Relaxed structures: Fm-3m CaF2(111) on R-3m RbDyO2(10-14)

4 cells of CaF2(111) on 2 of RbDyO2(10-14), with [1-21] along [1-210]; the film is strained by +4.3% and −0.8% in the plane and −1.5% along its normal. The learned potential PET-MAD placed the film on the substrate, for up to three pairs of terminations. DFT then relaxed up to 6 Å on each side of the interface, with the rest of the substrate held and the rest of the film rigid, and the same atoms of each slab alone.

The interface (24 Ca, 16 Dy, 48 F, 32 O and 16 Rb atoms), relaxed in r2SCAN+rVV10:
136
Lattice="6.9329 0 0 0 7.6131 0 0 0 51.2" pbc="T T F"
Rb 1.742 4.134 6.739
Rb 5.208 4.134 6.739
O 3.462 6.509 7.027
O 6.929 6.509 7.027
Dy 1.731 0.283 7.288
Dy 5.197 0.283 7.288
O 3.464 1.851 7.395
O 6.93 1.851 7.395
O 1.732 0.466 9.464
O 5.198 0.466 9.464
Dy 3.465 2.004 9.672
Dy 6.932 2.004 9.672
Rb 0.003 5.701 9.676
Rb 3.469 5.701 9.676
O 1.732 3.46 9.957
O 5.198 3.46 9.957
O 0 2.028 12.009
O 3.466 2.028 12.009
Dy 1.733 3.528 12.259
Dy 5.2 3.528 12.259
Rb 1.733 7.334 12.259
Rb 5.2 7.334 12.259
O 0 5.027 12.508
O 3.466 5.027 12.508
O 1.733 3.607 14.563
O 5.2 3.607 14.563
Rb 0 1.3 14.813
Rb 3.466 1.3 14.813
Dy 0 5.106 14.813
Dy 3.466 5.106 14.813
O 1.733 6.606 15.062
O 5.2 6.606 15.062
O 0 5.185 17.117
O 3.466 5.185 17.117
Rb 1.733 2.878 17.366
Rb 5.2 2.878 17.366
Dy 1.733 6.685 17.366
Dy 5.2 6.685 17.366
O 0 0.571 17.616
O 3.466 0.571 17.616
O 1.733 6.763 19.67
O 5.2 6.763 19.67
Dy 0 0.65 19.92
Dy 3.466 0.65 19.92
Rb 0 4.456 19.92
Rb 3.466 4.456 19.92
O 1.733 2.149 20.169
O 5.2 2.149 20.169
O 0.007 0.735 22.225
O 3.459 0.73 22.21
Dy 1.739 2.213 22.475
Dy 5.194 2.222 22.476
Rb 1.723 6.042 22.468
Rb 5.231 6.067 22.516
O 6.927 3.716 22.748
O 3.465 3.77 22.731
O 5.14 2.278 24.692
O 1.784 2.306 24.779
Rb 3.525 0.034 25.008
Dy 0.01 3.75 24.98
Dy 3.438 3.857 24.966
Rb 0.062 0.048 25.137
O 1.675 5.277 25.17
O 5.24 5.081 25.555
F 6.708 2.71 27.149
F 3.139 4.317 27.346
F 3.061 0.688 27.481
F 6.659 6.617 27.574
Ca 5.428 4.672 27.898
Ca 1.968 6.285 28.053
Ca 1.959 2.572 28.172
Ca 5.431 0.797 28.264
F 0.803 4.48 28.837
F 4.24 6.428 28.826
F 4.364 2.656 28.877
F 0.728 0.868 28.951
F 2.052 2.663 30.448
F 5.477 4.579 30.408
F 1.985 6.438 30.352
F 5.432 0.729 30.486
Ca 0.871 0.737 31.206
Ca 4.327 2.686 31.186
Ca 0.817 4.555 31.163
Ca 4.302 6.432 31.172
F 3.139 0.73 31.936
F 6.628 2.65 31.928
F 3.146 4.571 31.942
F 6.635 6.458 31.942
F 0.893 0.75 33.502
F 4.359 2.653 33.502
F 0.893 4.556 33.502
F 4.359 6.459 33.502
Ca 3.194 0.75 34.26
Ca 6.661 2.653 34.26
Ca 3.194 4.556 34.26
Ca 6.661 6.46 34.26
F 5.495 0.748 35.017
F 2.029 2.651 35.017
F 5.495 4.555 35.017
F 2.029 6.458 35.017
F 3.204 0.75 36.588
F 6.67 2.653 36.588
F 3.204 4.556 36.588
F 6.67 6.459 36.588
Ca 5.505 0.75 37.345
Ca 2.039 2.653 37.345
Ca 5.505 4.556 37.345
Ca 2.039 6.46 37.345
F 0.873 0.748 38.102
F 4.34 2.651 38.102
F 0.873 4.555 38.102
F 4.34 6.458 38.102
F 5.541 0.747 39.674
F 2.075 2.65 39.674
F 5.541 4.553 39.674
F 2.075 6.457 39.674
Ca 0.913 0.748 40.434
Ca 4.379 2.651 40.434
Ca 0.913 4.554 40.434
Ca 4.379 6.458 40.434
F 3.227 0.746 41.195
F 6.693 2.65 41.195
F 3.227 4.553 41.195
F 6.693 6.456 41.195
F 0.975 0.746 42.739
F 4.442 2.649 42.739
F 0.975 4.552 42.739
F 4.442 6.456 42.739
Ca 3.274 0.745 43.506
Ca 6.74 2.648 43.506
Ca 3.274 4.551 43.506
Ca 6.74 6.455 43.506
F 5.612 0.745 44.288
F 2.145 2.648 44.288
F 5.612 4.551 44.288
F 2.145 6.455 44.288

The strained slab of Fm-3m CaF2(111) alone (24 Ca and 48 F atoms), relaxed in r2SCAN+rVV10:
72
Lattice="6.9329 0 0 0 7.6131 0 0 0 30.24" pbc="T T F"
F 3.084 0.794 6.638
F 6.554 2.697 6.637
F 3.081 4.6 6.635
F 6.555 6.502 6.636
Ca 5.425 0.792 7.418
Ca 1.958 2.697 7.417
Ca 5.426 4.598 7.42
Ca 1.955 6.502 7.415
F 0.784 0.792 8.185
F 4.253 2.697 8.183
F 0.785 4.597 8.187
F 4.255 6.501 8.183
F 5.464 0.792 9.727
F 2.001 2.694 9.728
F 5.466 4.598 9.731
F 2.001 6.502 9.726
Ca 0.843 0.791 10.488
Ca 4.309 2.695 10.488
Ca 0.844 4.597 10.489
Ca 4.308 6.501 10.488
F 3.149 0.791 11.247
F 6.617 2.695 11.248
F 3.148 4.599 11.248
F 6.616 6.5 11.246
F 0.882 0.79 12.819
F 4.349 2.693 12.819
F 0.882 4.597 12.819
F 4.349 6.5 12.819
Ca 3.183 0.79 13.577
Ca 6.65 2.693 13.577
Ca 3.183 4.597 13.577
Ca 6.65 6.5 13.577
F 5.484 0.788 14.334
F 2.018 2.692 14.334
F 5.484 4.595 14.334
F 2.018 6.498 14.334
F 3.193 0.79 15.905
F 6.66 2.693 15.905
F 3.193 4.597 15.905
F 6.66 6.5 15.905
Ca 5.494 0.79 16.662
Ca 2.028 2.693 16.662
Ca 5.494 4.597 16.662
Ca 2.028 6.5 16.662
F 0.863 0.788 17.419
F 4.329 2.692 17.419
F 0.863 4.595 17.419
F 4.329 6.498 17.419
F 5.53 0.787 18.991
F 2.064 2.69 18.991
F 5.53 4.594 18.991
F 2.064 6.497 18.991
Ca 0.902 0.788 19.751
Ca 4.369 2.691 19.751
Ca 0.902 4.595 19.751
Ca 4.369 6.498 19.751
F 3.216 0.786 20.512
F 6.683 2.69 20.512
F 3.216 4.593 20.512
F 6.683 6.496 20.512
F 0.965 0.786 22.056
F 4.431 2.689 22.056
F 0.965 4.593 22.056
F 4.431 6.496 22.056
Ca 3.263 0.785 22.823
Ca 6.729 2.688 22.823
Ca 3.263 4.592 22.823
Ca 6.729 6.495 22.823
F 5.601 0.785 23.605
F 2.134 2.688 23.605
F 5.601 4.592 23.605
F 2.134 6.495 23.605
